Relaxed surfaces of UNi3 (P63/mmc)

Miller indices refer to the conventional cell with roughly a = 5.3 Å, c = 4.5 Å. A slab's termination, or an adsorbate's site, needn't be the most stable one. Unless it was free, the lattice is the bulk crystal's, which may come from another functional.

A (0001) slab (18 Ni and 6 U atoms, net moment 11.1 μB), relaxed in r2SCAN:
24
Lattice="5.3468 0 0 -2.6734 4.6305 0 0 0 26.664" pbc="T T F"
U 2.673 1.544 7.577
Ni 0 1.56 7.897
Ni -1.322 3.85 7.897
Ni 1.322 3.85 7.897
Ni 1.262 0.729 9.986
Ni 4.084 0.729 9.986
U 0 3.087 10.026
Ni 2.673 3.173 9.986
Ni 0 1.432 12.21
U 2.673 1.544 12.215
Ni -1.433 3.914 12.21
Ni 1.433 3.914 12.21
U 0 3.087 14.449
Ni 1.24 0.716 14.454
Ni 4.107 0.716 14.454
Ni 2.673 3.198 14.454
U 2.673 1.544 16.638
Ni 0 1.458 16.678
Ni -1.411 3.902 16.678
Ni 1.411 3.902 16.678
Ni 1.351 0.78 18.767
Ni 3.995 0.78 18.767
Ni 2.673 3.07 18.767
U 0 3.087 19.087

A (10-10) slab (18 Ni and 6 U atoms, net moment 10.2 μB), relaxed in r2SCAN:
24
Lattice="4.4976 0 0 0 5.3468 0 0 0 27.8767" pbc="T T F"
Ni 3.373 1.222 7.997
Ni 3.373 4.124 7.997
U 1.124 2.673 8.29
Ni 1.124 0 8.46
U 3.373 0 10.146
Ni 3.373 2.673 10.176
Ni 1.124 1.448 10.896
Ni 1.124 3.899 10.896
Ni 3.373 1.43 12.327
Ni 3.373 3.917 12.327
Ni 1.124 2.673 13.058
U 1.124 0 13.152
U 3.373 2.673 14.725
Ni 3.373 0 14.819
Ni 1.124 1.243 15.55
Ni 1.124 4.103 15.55
Ni 3.373 1.226 16.98
Ni 3.373 4.121 16.98
Ni 1.124 0 17.7
U 1.124 2.673 17.731
Ni 3.373 2.673 19.417
U 3.373 0 19.586
Ni 1.124 1.451 19.88
Ni 1.124 3.896 19.88

A (10-11) slab (24 Ni and 8 U atoms, net moment 15.2 μB), relaxed in r2SCAN:
32
Lattice="5.3468 0 0 2.6734 6.4552 0 0 0 27.7116" pbc="T T F"
Ni 4.127 4.546 8.083
Ni 6.567 4.546 8.083
U 5.347 0.274 8.532
Ni 2.673 0.082 9.059
U 2.673 2.806 9.139
Ni 5.347 2.821 9.35
Ni 4.03 5.021 10.475
Ni 6.663 5.021 10.475
Ni 1.393 1.24 10.895
Ni 3.954 1.24 10.895
Ni 2.673 3.279 11.992
U 5.347 3.382 12.02
Ni 5.347 6.167 12.358
U 2.673 6.031 12.565
Ni 1.454 1.707 13.5
Ni 3.893 1.707 13.5
Ni 3.893 4.185 14.212
Ni 6.801 4.185 14.212
U 5.347 6.315 15.147
Ni 2.673 6.18 15.353
U 5.347 2.509 15.691
Ni 2.673 2.612 15.72
Ni 3.954 4.652 16.817
Ni 6.739 4.652 16.817
Ni 1.316 0.871 17.237
Ni 4.03 0.871 17.237
Ni 5.347 3.071 18.362
U 2.673 3.085 18.573
Ni 2.673 5.809 18.652
U 5.347 5.617 19.179
Ni 1.22 1.345 19.629
Ni 4.127 1.345 19.629

A (10-12) slab (36 Ni and 12 U atoms, net moment 21.6 μB), relaxed in r2SCAN with the first 20 atoms held:
48
Lattice="5.3468 0 0 0 10.2954 0 0 0 28.184" pbc="T T F"
Ni 1.431 9.231 11.756
Ni 3.916 9.231 11.756
Ni 1.243 2.793 12.383
Ni 4.104 2.793 12.383
U 0 7.198 12.743
Ni 2.673 7.295 12.696
U 0 0.662 13.418
Ni 2.673 0.564 13.465
Ni 1.243 5.066 13.779
Ni 4.104 5.066 13.779
Ni 1.431 8.923 14.405
Ni 3.916 8.923 14.405
Ni 0 3.13 14.719
U 2.673 3.032 14.766
U 2.673 6.792 15.441
Ni 0 6.694 15.488
Ni 1.431 0.901 15.801
Ni 3.916 0.901 15.801
Ni 1.243 4.758 16.428
Ni 4.104 4.758 16.428
Ni 1.407 7.162 8.115
Ni 3.94 7.162 8.115
U 0 5.13 8.617
Ni 2.673 5.154 8.975
U 0 9.147 9.231
Ni 2.673 8.769 9.608
Ni 1.265 3.214 9.833
Ni 4.082 3.214 9.833
U 2.673 1.044 10.527
Ni 1.374 6.893 10.513
Ni 3.973 6.893 10.513
Ni 0 1.157 10.689
Ni 0 4.766 11.474
U 2.673 4.807 11.48
U 0 9.183 16.704
Ni 2.673 9.223 16.71
Ni 2.673 2.537 17.495
U 0 2.65 17.657
Ni 1.299 7.097 17.671
Ni 4.047 7.097 17.671
Ni 1.408 0.48 18.351
Ni 3.939 0.48 18.351
Ni 0 5.221 18.576
U 2.673 4.842 18.953
Ni 0 8.836 19.209
U 2.673 8.859 19.567
Ni 1.267 6.827 20.069
Ni 4.08 6.827 20.069
